Relaxed structures: P-3m1 PtSe2(0001) on Fm-3m BaTe(100)

12 cells of PtSe2(0001) on 6 of BaTe(100), with [11-20] along [01-3]; the film is strained by +4.6% and −2.3% in the plane and −1.3% along its normal. The learned potential PET-MAD placed the film on the substrate, for up to three pairs of terminations. DFT then relaxed up to 6 Å on each side of the interface, with the rest of the substrate held and the rest of the film rigid, and the same atoms of each slab alone.

The interface (36 Ba, 36 Pt, 72 Se and 36 Te atoms), relaxed in r2SCAN+rVV10:
180
Lattice="4.9642 9.9285 0 -9.9285 9.9285 0 0 0 48" pbc="T T F"
Te -4.959 4.969 7.133
Te 0.005 4.969 7.133
Te -9.924 9.933 7.133
Te -4.959 9.933 7.133
Te 0.005 9.933 7.133
Te -4.959 14.898 7.133
Ba -2.476 2.485 7.212
Ba -7.44 7.449 7.212
Ba -2.476 7.449 7.212
Ba 2.488 7.449 7.212
Ba -7.44 12.414 7.212
Ba -2.476 12.414 7.212
Te -2.478 2.489 10.634
Ba -4.958 4.97 10.614
Ba 0.006 4.97 10.614
Te -7.442 7.453 10.634
Te -2.478 7.453 10.634
Te 2.486 7.453 10.634
Ba -9.922 9.934 10.614
Ba -4.958 9.934 10.614
Ba 0.006 9.934 10.614
Te -7.442 12.417 10.634
Te -2.478 12.417 10.634
Ba -4.958 14.898 10.614
Te 0 0 14.136
Ba -2.482 2.482 14.136
Te -4.964 4.964 14.136
Te 0 4.964 14.136
Ba -7.446 7.446 14.136
Ba -2.482 7.446 14.136
Ba 2.482 7.446 14.136
Te -4.964 9.928 14.136
Te 0 9.929 14.136
Ba -7.446 12.411 14.136
Ba -2.482 12.411 14.136
Te -4.964 14.893 14.136
Ba 0 0 17.646
Te -2.482 2.482 17.646
Ba -4.964 4.964 17.646
Ba 0 4.964 17.646
Te -7.446 7.446 17.646
Te -2.482 7.446 17.646
Te 2.482 7.446 17.646
Ba -4.964 9.928 17.646
Ba 0 9.929 17.646
Te -7.446 12.411 17.646
Te -2.482 12.411 17.646
Ba -4.964 14.893 17.646
Ba -2.477 2.479 21.124
Ba 2.48 7.438 21.138
Te -9.92 9.924 21.125
Te -0.012 9.926 21.124
Ba -2.502 12.412 21.142
Te -0.003 4.96 21.192
Ba -2.491 7.432 21.168
Te -4.964 9.92 21.183
Ba -7.434 12.418 21.153
Te -4.962 14.901 21.196
Te -0.001 14.879 21.166
Ba -2.474 17.365 21.154
Te -7.416 7.433 24.626
Te 2.468 7.495 24.581
Ba -9.892 9.925 24.579
Ba -0.038 9.918 24.574
Te -7.422 12.41 24.608
Te -2.53 12.4 24.605
Te 2.493 12.361 24.575
Ba 0.021 4.955 24.728
Te -2.503 7.416 24.66
Ba -4.974 9.907 24.716
Ba -0.008 14.854 24.666
Ba -4.982 14.91 24.753
Se -6.891 9.655 27.795
Se -3.143 9.657 27.802
Se -2.737 3.017 27.926
Se 0.945 3.026 27.893
Se -4.809 6.292 27.852
Se -1.068 6.285 27.884
Se 2.636 6.278 27.912
Se 0.591 9.627 27.891
Se 4.274 9.626 27.886
Se -5.216 12.954 27.864
Se -1.455 12.953 27.878
Se -3.6 16.209 27.868
Pt -4.986 8.525 29.089
Pt -1.262 8.508 29.128
Pt -7.054 11.816 29.133
Pt -3.321 11.82 29.135
Pt -3.746 18.431 29.12
Pt -0.851 1.882 29.203
Pt -2.921 5.2 29.19
Pt 0.797 5.185 29.225
Pt 2.463 8.487 29.173
Pt 0.399 11.812 29.205
Pt -5.397 15.111 29.217
Pt -1.67 15.125 29.169
Se -6.807 7.42 30.397
Se -3.107 7.434 30.412
Se 0.617 7.397 30.443
Se -8.855 10.674 30.419
Se -5.159 10.687 30.367
Se -1.456 10.674 30.423
Se 0.211 14.007 30.443
Se -5.557 17.315 30.433
Se -1.047 4.063 30.473
Se 2.295 10.666 30.482
Se -7.232 13.972 30.487
Se -3.482 13.99 30.458
Se 0.78 2.914 33.044
Se -5.012 6.223 33.044
Se -1.289 6.223 33.044
Se 2.434 6.223 33.044
Se -7.08 9.533 33.044
Se -3.357 9.533 33.044
Se 0.366 9.533 33.044
Se 4.089 9.533 33.044
Se -5.426 12.842 33.044
Se -1.702 12.842 33.044
Se 2.021 12.842 33.044
Se -3.771 16.152 33.044
Pt -1.044 1.797 34.328
Pt -3.113 5.106 34.328
Pt 0.611 5.107 34.328
Pt -5.181 8.416 34.328
Pt -1.458 8.416 34.328
Pt 2.265 8.416 34.328
Pt -7.249 11.726 34.328
Pt -3.526 11.726 34.328
Pt 0.197 11.726 34.328
Pt -5.595 15.035 34.328
Pt -1.872 15.035 34.328
Pt -3.94 18.344 34.328
Se -1.211 3.988 35.61
Se -7.003 7.297 35.61
Se -3.28 7.298 35.61
Se 0.443 7.298 35.61
Se -9.071 10.607 35.61
Se -5.348 10.607 35.61
Se -1.625 10.607 35.61
Se 2.098 10.607 35.61
Se -7.417 13.916 35.61
Se -3.694 13.916 35.61
Se 0.03 13.916 35.61
Se -5.762 17.226 35.61
Se 0.618 2.828 38.278
Se -5.174 6.137 38.278
Se -1.45 6.137 38.278
Se 2.273 6.137 38.278
Se -7.242 9.447 38.278
Se -3.519 9.447 38.278
Se 0.204 9.447 38.278
Se 3.928 9.447 38.278
Se -5.587 12.756 38.278
Se -1.864 12.756 38.278
Se 1.859 12.756 38.278
Se -3.933 16.066 38.278
Pt -1.211 1.707 39.545
Pt -3.279 5.017 39.545
Pt 0.444 5.017 39.545
Pt -5.348 8.326 39.545
Pt -1.624 8.326 39.545
Pt 2.099 8.326 39.545
Pt -7.416 11.636 39.545
Pt -3.693 11.636 39.545
Pt 0.03 11.636 39.545
Pt -5.761 14.945 39.545
Pt -2.038 14.945 39.545
Pt -4.106 18.255 39.545
Se -1.386 3.895 40.83
Se -7.177 7.204 40.83
Se -3.454 7.204 40.83
Se 0.269 7.204 40.83
Se -9.246 10.514 40.83
Se -5.523 10.514 40.83
Se -1.799 10.514 40.83
Se 1.924 10.514 40.83
Se -7.591 13.823 40.83
Se -3.868 13.823 40.83
Se -0.145 13.823 40.83
Se -5.936 17.133 40.83

The strained slab of P-3m1 PtSe2(0001) alone (36 Pt and 72 Se atoms), relaxed in r2SCAN+rVV10:
108
Lattice="4.9642 9.9285 0 -9.9285 9.9285 0 0 0 26.88" pbc="T T F"
Se -2.743 2.995 6.941
Se 0.98 2.995 6.941
Se -4.811 6.305 6.941
Se -1.088 6.305 6.942
Se 2.635 6.305 6.942
Se -6.88 9.614 6.941
Se -3.155 9.615 6.941
Se 0.567 9.615 6.941
Se 4.29 9.615 6.942
Se -5.225 12.924 6.941
Se -1.501 12.924 6.941
Se -3.57 16.233 6.941
Pt -0.849 1.874 8.228
Pt -2.916 5.183 8.227
Pt 0.806 5.183 8.228
Pt -4.986 8.493 8.227
Pt -1.262 8.493 8.227
Pt 2.46 8.493 8.227
Pt -7.055 11.803 8.227
Pt -3.33 11.802 8.227
Pt 0.392 11.802 8.227
Pt -5.399 15.112 8.227
Pt -1.675 15.112 8.227
Pt -3.744 18.421 8.227
Se -1.026 4.062 9.494
Se -6.817 7.372 9.494
Se -3.094 7.372 9.494
Se 0.629 7.372 9.494
Se -8.886 10.681 9.494
Se -5.163 10.682 9.494
Se -1.44 10.681 9.495
Se 2.283 10.682 9.494
Se -7.231 13.992 9.493
Se -3.507 13.991 9.494
Se 0.216 13.991 9.494
Se -5.576 17.301 9.494
Se 0.795 2.916 12.154
Se -4.997 6.225 12.154
Se -1.274 6.225 12.154
Se 2.45 6.225 12.154
Se -7.065 9.535 12.154
Se -3.342 9.535 12.154
Se 0.381 9.535 12.154
Se 4.104 9.535 12.154
Se -5.41 12.844 12.154
Se -1.687 12.844 12.154
Se 2.036 12.844 12.154
Se -3.756 16.154 12.154
Pt -1.029 1.799 13.437
Pt -3.097 5.109 13.437
Pt 0.626 5.109 13.437
Pt -5.166 8.418 13.437
Pt -1.443 8.418 13.437
Pt 2.28 8.418 13.437
Pt -7.234 11.727 13.437
Pt -3.511 11.728 13.437
Pt 0.212 11.727 13.437
Pt -5.58 15.037 13.437
Pt -1.856 15.037 13.437
Pt -3.925 18.346 13.437
Se -1.196 3.99 14.719
Se -6.988 7.3 14.719
Se -3.265 7.3 14.719
Se 0.459 7.3 14.719
Se -9.056 10.609 14.719
Se -5.333 10.609 14.719
Se -1.61 10.609 14.719
Se 2.113 10.609 14.719
Se -7.401 13.918 14.719
Se -3.678 13.918 14.719
Se 0.045 13.918 14.719
Se -5.747 17.228 14.719
Se 0.633 2.83 17.387
Se -5.158 6.139 17.387
Se -1.435 6.139 17.387
Se 2.288 6.139 17.387
Se -7.227 9.449 17.387
Se -3.504 9.449 17.387
Se 0.22 9.449 17.387
Se 3.943 9.449 17.387
Se -5.572 12.758 17.387
Se -1.849 12.758 17.387
Se 1.874 12.758 17.387
Se -3.917 16.068 17.387
Pt -1.196 1.709 18.655
Pt -3.264 5.019 18.655
Pt 0.459 5.019 18.655
Pt -5.332 8.328 18.655
Pt -1.609 8.328 18.655
Pt 2.114 8.328 18.655
Pt -7.401 11.638 18.655
Pt -3.678 11.638 18.655
Pt 0.046 11.638 18.655
Pt -5.746 14.947 18.655
Pt -2.023 14.947 18.655
Pt -4.091 18.256 18.655
Se -1.37 3.897 19.939
Se -7.162 7.206 19.939
Se -3.439 7.206 19.939
Se 0.284 7.206 19.939
Se -9.231 10.516 19.939
Se -5.507 10.516 19.939
Se -1.784 10.516 19.939
Se 1.939 10.516 19.939
Se -7.576 13.825 19.939
Se -3.853 13.825 19.939
Se -0.13 13.825 19.939
Se -5.921 17.135 19.939
